Relaxed structures from a DFT study of InCl3 adsorbed on bare NiAl(110)

They can include metastable forms and reference structures, such as a clean host or a free molecule. Learned potentials proposed many of the starting structures, and made any amorphous part.

A slab (Al32Cl3InNi32), relaxed in r2SCAN+rVV10 with the first 32 atoms held:
68
Lattice="11.4299 0 0 -5.7149 8.0822 0 0 0 27" pbc="T T F"
Al 1.429 0 5
Al 4.286 0 5
Al 7.144 0 5
Al 10.001 0 5
Ni 0 2.021 5
Ni 2.857 2.021 5
Ni 5.715 2.021 5
Ni 8.572 2.021 5
Al -1.429 4.041 5
Al 1.429 4.041 5
Al 4.286 4.041 5
Al 7.144 4.041 5
Ni -2.857 6.062 5
Ni 0 6.062 5
Ni 2.857 6.062 5
Ni 5.715 6.062 5
Ni 0 0 7.021
Ni 2.857 0 7.021
Ni 5.715 0 7.021
Ni 8.572 0 7.021
Al -1.429 2.021 7.021
Al 1.429 2.021 7.021
Al 4.286 2.021 7.021
Al 7.144 2.021 7.021
Ni -2.857 4.041 7.021
Ni 0 4.041 7.021
Ni 2.857 4.041 7.021
Ni 5.715 4.041 7.021
Al -4.286 6.062 7.021
Al -1.429 6.062 7.021
Al 1.429 6.062 7.021
Al 4.286 6.062 7.021
Al 1.428 0.001 9.037
Al 4.289 -0.001 9.012
Al 10.004 0.001 9.014
Ni 5.717 2.019 9.001
Ni 8.562 2.025 9.001
Al -1.447 4.041 9.006
Al 4.299 4.039 9.021
Al 7.137 4.041 9.035
Ni -2.865 6.054 9.006
Ni 5.717 6.062 8.999
Al 1.427 8.08 9.038
Ni 0.018 2.037 9.069
Ni 2.849 2.018 9.059
Al 1.436 4.041 9.055
Ni 0.017 6.045 9.068
Ni 2.849 6.063 9.053
Ni 2.874 0.008 10.914
Ni 11.418 0.005 10.916
Ni -0.056 4.041 10.926
Ni 2.914 4.042 10.911
Ni 5.72 4.041 10.94
Ni 8.548 4.039 10.935
Ni -0.012 8.076 10.916
Ni 2.873 8.073 10.913
Al 4.323 2.014 11.134
Al 7.139 2.007 11.141
Al 9.967 1.994 11.087
Al -4.288 6.074 11.141
Al -1.457 6.089 11.089
Al 4.321 6.065 11.131
Al 1.442 2.012 11.325
Al 1.44 6.068 11.329
In -0.228 4.046 13.368
Cl 1.5 2.075 13.646
Cl 1.512 6.008 13.65
Cl -1.354 4.051 15.392

A slab (Al32Cl3InNi32), relaxed in r2SCAN+rVV10 with the first 32 atoms held:
68
Lattice="11.4299 0 0 -5.7149 8.0822 0 0 0 27" pbc="T T F"
Al 1.429 0 5
Al 4.286 0 5
Al 7.144 0 5
Al 10.001 0 5
Ni 0 2.021 5
Ni 2.857 2.021 5
Ni 5.715 2.021 5
Ni 8.572 2.021 5
Al -1.429 4.041 5
Al 1.429 4.041 5
Al 4.286 4.041 5
Al 7.144 4.041 5
Ni -2.857 6.062 5
Ni 0 6.062 5
Ni 2.857 6.062 5
Ni 5.715 6.062 5
Ni 0 0 7.021
Ni 2.857 0 7.021
Ni 5.715 0 7.021
Ni 8.572 0 7.021
Al -1.429 2.021 7.021
Al 1.429 2.021 7.021
Al 4.286 2.021 7.021
Al 7.144 2.021 7.021
Ni -2.857 4.041 7.021
Ni 0 4.041 7.021
Ni 2.857 4.041 7.021
Ni 5.715 4.041 7.021
Al -4.286 6.062 7.021
Al -1.429 6.062 7.021
Al 1.429 6.062 7.021
Al 4.286 6.062 7.021
Al 4.276 0.001 9.023
Al 7.135 0.004 9.032
Al 10.01 0.004 9.036
Ni 0.012 2.024 8.992
Ni 2.858 2.02 9
Ni 5.702 2.022 8.996
Ni 8.572 2.009 9.031
Al -1.43 4.043 9.016
Al 1.431 4.047 9.034
Al 4.282 4.045 9.031
Al 7.145 4.042 9.016
Ni -2.856 6.055 8.991
Al -4.277 8.081 9.023
Ni 0.018 6.068 9.07
Ni 2.856 6.083 9.126
Ni 5.694 6.066 9.077
Ni 0.05 0.017 10.914
Ni 2.857 0.017 10.935
Ni 5.668 0.014 10.911
Ni 8.568 0.049 10.943
Ni -2.857 4.04 10.918
Ni -0.024 4.037 10.909
Ni 5.737 4.039 10.908
Ni 2.86 4.052 10.916
Al -1.411 2.039 11.112
Al 1.439 2.04 11.142
Al 4.279 2.04 11.145
Al 7.123 2.042 11.11
Al -4.245 6.062 11.116
Al -1.467 6.064 11.119
Al 1.395 6.049 11.305
Al 4.317 6.049 11.301
In 8.559 0.04 13.386
Cl 1.109 6.128 13.602
Cl 4.64 6.178 13.591
Cl 8.554 1.042 15.474

A slab (Al32Cl3InNi32), relaxed in r2SCAN+rVV10 with the first 32 atoms held:
68
Lattice="11.4299 0 0 -5.7149 8.0822 0 0 0 27" pbc="T T F"
Al 1.429 0 5
Al 4.286 0 5
Al 7.144 0 5
Al 10.001 0 5
Ni 0 2.021 5
Ni 2.857 2.021 5
Ni 5.715 2.021 5
Ni 8.572 2.021 5
Al -1.429 4.041 5
Al 1.429 4.041 5
Al 4.286 4.041 5
Al 7.144 4.041 5
Ni -2.857 6.062 5
Ni 0 6.062 5
Ni 2.857 6.062 5
Ni 5.715 6.062 5
Ni 0 0 7.021
Ni 2.857 0 7.021
Ni 5.715 0 7.021
Ni 8.572 0 7.021
Al -1.429 2.021 7.021
Al 1.429 2.021 7.021
Al 4.286 2.021 7.021
Al 7.144 2.021 7.021
Ni -2.857 4.041 7.021
Ni 0 4.041 7.021
Ni 2.857 4.041 7.021
Ni 5.715 4.041 7.021
Al -4.286 6.062 7.021
Al -1.429 6.062 7.021
Al 1.429 6.062 7.021
Al 4.286 6.062 7.021
Al 1.426 0.002 8.999
Al 10.01 0.002 9.014
Ni 0.008 2.018 8.997
Al 1.424 4.038 9.028
Al 4.293 4.037 9.049
Ni -2.863 6.031 9.015
Ni -0.001 6.05 8.999
Ni 2.861 6.045 9.04
Ni 5.718 6.04 9.022
Al -1.437 8.067 9.028
Al 1.431 8.065 9.005
Ni 2.874 2.031 9.069
Ni 5.697 2.021 9.123
Ni 8.561 2.018 9.058
Al -1.428 4.034 9.051
Al 7.133 4.021 9.063
Ni 0.02 0.015 10.923
Ni 0.019 4.041 10.949
Ni 0.021 8.044 10.899
Ni -2.9 8.063 10.903
Ni 2.868 8.076 10.914
Ni 2.831 4.05 10.971
Ni -2.813 4.07 10.979
Ni 5.642 4.075 11.029
Al 7.16 1.908 11.132
Al -1.386 2.003 11.106
Al 1.406 2.019 11.118
Al -4.289 6.118 11.066
Al -1.414 6.067 11.128
Al 1.421 6.073 11.136
Al 4.299 6.134 11.075
Al 4.253 1.92 11.257
Cl 7.183 3.433 12.86
In 3.659 4.248 13.258
Cl 4.229 1.731 13.602
Cl 3.998 5.087 15.391

A slab (Al32Cl3InNi32), relaxed in rev-vdW-DF2 with the first 32 atoms held:
68
Lattice="11.5225 0 0 -5.7612 8.1476 0 0 0 27.2187" pbc="T T F"
Al 1.441 0 5.04
Al 4.321 0 5.04
Al 7.202 0 5.04
Al 10.082 0 5.04
Ni 0 2.037 5.04
Ni 2.88 2.037 5.04
Ni 5.761 2.037 5.04
Ni 8.641 2.037 5.04
Al -1.441 4.074 5.04
Al 1.441 4.074 5.04
Al 4.321 4.074 5.04
Al 7.202 4.074 5.04
Ni -2.88 6.111 5.04
Ni 0 6.111 5.04
Ni 2.88 6.111 5.04
Ni 5.761 6.111 5.04
Ni 0 0 7.078
Ni 2.88 0 7.078
Ni 5.761 0 7.078
Ni 8.641 0 7.078
Al -1.441 2.037 7.078
Al 1.441 2.037 7.078
Al 4.321 2.037 7.078
Al 7.202 2.037 7.078
Ni -2.88 4.074 7.078
Ni 0 4.074 7.078
Ni 2.88 4.074 7.078
Ni 5.761 4.074 7.078
Al -4.321 6.111 7.078
Al -1.441 6.111 7.078
Al 1.441 6.111 7.078
Al 4.321 6.111 7.078
Al 1.439 0.002 9.111
Al 4.324 0 9.085
Al 10.085 0 9.086
Ni 2.873 2.035 9.128
Ni 5.764 2.035 9.07
Ni 8.63 2.041 9.07
Ni 0.018 2.055 9.144
Al -1.458 4.073 9.085
Al 1.446 4.074 9.133
Al 4.336 4.071 9.095
Al 7.194 4.073 9.108
Ni -2.89 6.103 9.074
Ni 0.017 6.092 9.143
Ni 2.874 6.111 9.121
Ni 5.764 6.112 9.068
Al 1.439 8.144 9.111
Ni 2.897 0.007 11.002
Ni 11.511 0.003 11.006
Ni -0.055 4.073 11.027
Ni 2.937 4.075 10.999
Ni 5.769 4.074 11.034
Ni 8.61 4.07 11.025
Ni -0.011 8.142 11.005
Ni 2.895 8.137 11.002
Al 4.357 2.031 11.234
Al 7.196 2.021 11.246
Al 10.046 2.007 11.18
Al -4.323 6.125 11.245
Al -1.472 6.141 11.181
Al 4.355 6.113 11.233
Al 1.457 2.027 11.425
Al 1.455 6.118 11.431
In -0.266 4.074 13.492
Cl 1.521 2.072 13.744
Cl 1.525 6.073 13.749
Cl -1.383 4.073 15.546

A slab (Al32Cl3InNi32), relaxed in vdW-DF2 with the first 32 atoms held:
68
Lattice="11.7522 0 0 -5.8761 8.3101 0 0 0 27.7614" pbc="T T F"
Al 1.469 0 5.141
Al 4.407 0 5.141
Al 7.346 0 5.141
Al 10.283 0 5.141
Ni 0 2.078 5.141
Ni 2.938 2.078 5.141
Ni 5.876 2.078 5.141
Ni 8.814 2.078 5.141
Al -1.469 4.155 5.141
Al 1.469 4.155 5.141
Al 4.407 4.155 5.141
Al 7.346 4.155 5.141
Ni -2.938 6.233 5.141
Ni 0 6.233 5.141
Ni 2.938 6.233 5.141
Ni 5.876 6.233 5.141
Ni 0 0 7.219
Ni 2.938 0 7.219
Ni 5.876 0 7.219
Ni 8.814 0 7.219
Al -1.469 2.078 7.219
Al 1.469 2.078 7.219
Al 4.407 2.078 7.219
Al 7.346 2.078 7.219
Ni -2.938 4.155 7.219
Ni 0 4.155 7.219
Ni 2.938 4.155 7.219
Ni 5.876 4.155 7.219
Al -4.407 6.233 7.219
Al -1.469 6.233 7.219
Al 1.469 6.233 7.219
Al 4.407 6.233 7.219
Ni 5.877 2.076 9.236
Ni 8.804 2.085 9.233
Ni -2.947 6.222 9.237
Ni 5.876 6.232 9.235
Al 1.468 0.001 9.297
Al 4.412 0.001 9.269
Al 10.287 -0.001 9.272
Ni 0.023 2.097 9.328
Ni 2.929 2.079 9.292
Al -1.475 4.155 9.292
Al 1.463 4.155 9.343
Al 4.422 4.152 9.285
Al 7.333 4.154 9.293
Ni 0.022 6.212 9.325
Ni 2.932 6.231 9.281
Al 1.469 8.307 9.296
Ni 2.952 0.007 11.226
Ni 11.746 0.004 11.234
Ni 2.991 4.157 11.231
Ni -0.003 8.302 11.232
Ni 2.949 8.299 11.228
Ni -0.055 4.154 11.322
Ni 5.885 4.156 11.268
Ni 8.761 4.15 11.252
Al 10.236 2.04 11.389
Al -1.51 6.269 11.387
Al 4.449 2.072 11.456
Al 7.336 2.059 11.481
Al -4.412 6.249 11.48
Al 4.445 6.236 11.458
Al 1.51 2.052 11.722
Al 1.509 6.255 11.733
In -0.359 4.149 13.873
Cl 1.565 2.043 14.043
Cl 1.556 6.264 14.052
Cl -1.377 4.144 16.043
